Relaxed structures: P-31m PbSb2O6(10-12) on Pm-3m SrTiO3(100)

1 cell of PbSb2O6(10-12) on 4 of SrTiO3(100), with [1-210] along [011]; the film is strained by +3.9% and +3.7% in the plane and −3.6% along its normal. The learned potential PET-MAD placed the film on the substrate, for up to three pairs of terminations. DFT then relaxed up to 6 Å on each side of the interface, with the rest of the substrate held and the rest of the film rigid, and the same atoms of each slab alone.

The strained slab of P-31m PbSb2O6(10-12) alone (48 O, 8 Pb and 16 Sb atoms), relaxed in r2SCAN+rVV10:
72
Lattice="3.902 3.902 0 -7.804 7.804 0 0 0 30.72" pbc="T T F"
O 2.219 2.739 6.611
O -2.429 8.935 6.964
Sb -4.19 9.394 7.349
O -1.466 1.603 7.379
Pb -1.185 6.974 7.717
O -5.044 7.796 7.733
O -0.184 4.278 7.923
Sb 1.761 3.852 8.234
O -2.98 3.698 8.745
O -4.274 10.697 8.809
Sb -1.12 2.79 8.906
O 0.812 2.36 9.26
O -2.345 6.386 9.663
O 2.049 5.033 9.839
Pb -6.098 7.792 9.77
O -5.005 5.05 10.161
Sb -3.07 4.642 10.515
O -1.272 3.805 10.639
O -3.831 8.413 11.061
Sb -2.037 7.544 11.284
O -0.096 7.086 11.573
O -7.234 7.279 11.918
Pb 0.883 4.59 12.016
O -2.708 5.795 12.113
O 1.858 2.124 12.457
Sb -4.001 9.46 12.761
O -2.193 8.571 12.973
O -0.911 1.566 13.288
Sb -6.904 8.48 13.5
O -4.959 8.012 13.804
O -0.395 4.343 14.148
Pb -3.985 5.556 14.245
O -3.673 10.662 14.343
O -3.009 3.09 14.687
Sb -1.064 2.622 14.99
O 0.744 1.732 15.203
O -1.876 6.433 15.517
Sb -0.066 5.543 15.729
O 1.88 5.076 16.034
O -5.263 5.308 16.377
Pb -4.95 10.423 16.475
O -0.737 3.824 16.572
O -3.975 7.957 16.916
Sb -2.03 7.489 17.22
O -0.221 6.599 17.432
O -6.743 7.398 17.747
Sb -4.933 6.509 17.959
O -2.988 6.041 18.264
O 1.576 2.371 18.607
Pb -2.013 3.584 18.704
O -1.702 8.691 18.802
O -1.032 1.076 19.154
Sb -6.895 8.421 19.439
O -5.098 7.56 19.663
O 0.149 4.363 20.108
Sb 1.946 3.518 20.213
O -3.925 10.896 20.549
O 0.722 7.037 20.913
Pb -2.833 8.191 20.968
O 1.202 1.779 21.068
O -1.938 5.801 21.487
Sb -0.001 5.377 21.844
O 1.873 4.474 21.989
O -4.662 5.27 21.956
Sb -2.886 4.318 22.523
O -0.932 3.874 22.821
Pb 0.043 1.237 23.022
O -3.885 8.191 23.017
Sb -4.737 6.587 23.407
O 0.342 6.56 23.38
O -6.498 7.052 23.802
O -3.332 5.437 24.144

The interface (108 O, 8 Pb, 16 Sb, 20 Sr and 20 Ti atoms), relaxed in r2SCAN+rVV10:
172
Lattice="3.902 3.902 0 -7.804 7.804 0 0 0 50.4" pbc="T T F"
O 0.046 1.979 6.797
O -1.913 3.936 6.791
O 1.989 3.936 6.791
O -3.856 5.881 6.797
O 0.046 5.881 6.797
O -5.815 7.838 6.791
O -1.913 7.838 6.791
O -3.856 9.783 6.797
Ti 1.89 1.905 6.885
Ti -2.012 5.807 6.885
Ti 1.89 5.807 6.885
Ti -2.012 9.709 6.885
Sr -0.035 3.886 8.625
Sr 3.867 3.886 8.625
Sr -3.937 7.788 8.625
Sr -0.035 7.788 8.625
O -1.932 1.957 8.725
O -5.834 5.859 8.725
O -1.932 5.859 8.725
O -5.834 9.761 8.725
Ti 1.908 1.948 10.693
O 0.022 1.952 10.675
O -1.923 3.902 10.676
O 1.979 3.902 10.676
Ti -1.994 5.85 10.693
Ti 1.908 5.85 10.693
O -3.88 5.854 10.675
O 0.022 5.854 10.675
O -5.825 7.804 10.676
O -1.923 7.804 10.676
O -3.88 9.755 10.675
Ti -1.994 9.752 10.693
Sr 0 0 12.615
O -1.951 1.951 12.615
O 1.951 1.951 12.615
Sr -3.902 3.902 12.615
Sr 0 3.902 12.615
O -5.853 5.853 12.615
O -1.951 5.853 12.615
Sr -3.902 7.804 12.615
Ti -1.951 1.951 14.566
O 0 1.951 14.566
Ti 1.951 1.951 14.566
O -1.951 3.902 14.566
O 1.951 3.902 14.566
Ti -5.853 5.853 14.566
O -3.902 5.853 14.566
Ti -1.951 5.853 14.566
O 0 5.853 14.566
O -5.853 7.804 14.566
O -1.951 7.804 14.566
O -3.902 9.755 14.566
Sr 0 0 16.517
O -1.951 1.951 16.517
O 1.951 1.951 16.517
Sr -3.902 3.902 16.517
Sr 0 3.902 16.517
O -5.853 5.853 16.517
O -1.951 5.853 16.517
Sr -3.902 7.804 16.517
Ti -1.951 1.951 18.468
O 0 1.951 18.468
Ti 1.951 1.951 18.468
O -1.951 3.902 18.468
O 1.951 3.902 18.468
Ti -5.853 5.853 18.468
O -3.902 5.853 18.468
Ti -1.951 5.853 18.468
O 0 5.853 18.468
O -5.853 7.804 18.468
O -1.951 7.804 18.468
O -3.902 9.755 18.468
Sr -0.001 0.013 20.389
O -1.988 2 20.396
Sr 0.043 3.866 20.378
O -5.801 5.806 20.411
Sr 0.001 7.798 20.394
Sr -3.941 7.862 20.398
O -5.861 9.745 20.382
O -1.976 5.855 20.462
O 0.009 1.923 22.295
O 1.91 3.909 22.292
Ti -1.965 5.855 22.297
O -3.922 9.819 22.292
Ti 1.956 1.982 22.393
O -0.028 5.904 22.441
O -5.804 7.819 22.356
Ti -1.924 1.968 22.456
O -1.923 3.929 22.456
O -3.874 5.794 22.527
Ti -5.854 5.883 22.462
O -2.01 7.756 22.486
Sr 0.075 3.935 24.139
Sr -7.779 7.803 24.172
O -1.821 1.843 24.279
O 1.92 2.011 24.319
Sr -0.105 7.779 24.269
Sr -3.96 7.951 24.272
O -2.128 9.797 24.255
O -1.713 5.743 24.676
O -3.817 6.29 26.125
Sb -2.069 5.229 26.51
O -3.178 3.712 26.744
O -0.33 4.447 26.715
O -3.465 8.943 26.858
Pb 0.892 2.501 27.174
O -6.03 7.7 27.404
Sb -4.078 7.257 27.773
O -2.199 6.424 28.082
O 2.932 3.249 28.192
Sb -3.038 10.123 28.39
O -5.013 5.788 28.785
Pb -0.042 7.207 29.011
O -0.367 2.051 29.094
O -3.746 8.466 29.32
O 0.909 4.657 29.618
Sb 2.831 4.225 29.956
O -7.097 7.251 30.102
O -1.836 4.104 30.468
Sb -0.049 3.234 30.699
O 1.889 2.756 30.976
O -1.331 6.875 31.33
Pb -4.92 8.089 31.428
O -0.707 1.489 31.525
O -3.945 5.623 31.869
Sb -2 5.155 32.173
O -0.192 4.265 32.385
O -2.812 8.966 32.7
Sb -1.002 8.076 32.912
O -2.958 3.706 33.216
O -6.199 7.841 33.56
Pb 1.918 5.152 33.657
O -1.673 6.357 33.755
O -4.911 10.49 34.099
Sb -2.965 10.022 34.403
O -5.059 5.23 34.615
O 0.125 2.127 34.929
Sb -5.869 9.042 35.142
O -3.923 8.574 35.446
O 0.64 4.904 35.789
Pb -2.949 6.117 35.887
O -6.54 7.322 35.984
O -1.974 3.651 36.328
Sb -0.029 3.183 36.632
O 1.779 2.294 36.844
O -0.841 6.995 37.159
Sb 0.969 6.105 37.371
O -0.987 1.735 37.676
O -4.227 5.87 38.019
Pb -3.915 10.985 38.117
O 0.299 4.385 38.214
O -2.933 8.476 38.566
Sb -0.992 8.018 38.852
O -3.097 3.255 39.075
O -5.654 7.861 39.52
Sb -3.858 7.016 39.625
O -1.924 6.59 39.961
O 2.723 2.732 40.325
Pb -0.832 3.885 40.38
O -4.601 5.277 40.48
O 0.062 1.495 40.899
Sb -5.804 8.876 41.256
O 1.24 4.867 41.368
O -3.931 7.972 41.401
Sb 3.016 3.914 41.935
O -6.735 7.372 42.233
O -1.884 3.885 42.429
Pb -1.858 8.637 42.434
Sb 1.165 6.183 42.819
O -5.461 10.059 42.792
O -0.596 6.648 43.214
O 2.571 5.033 43.556
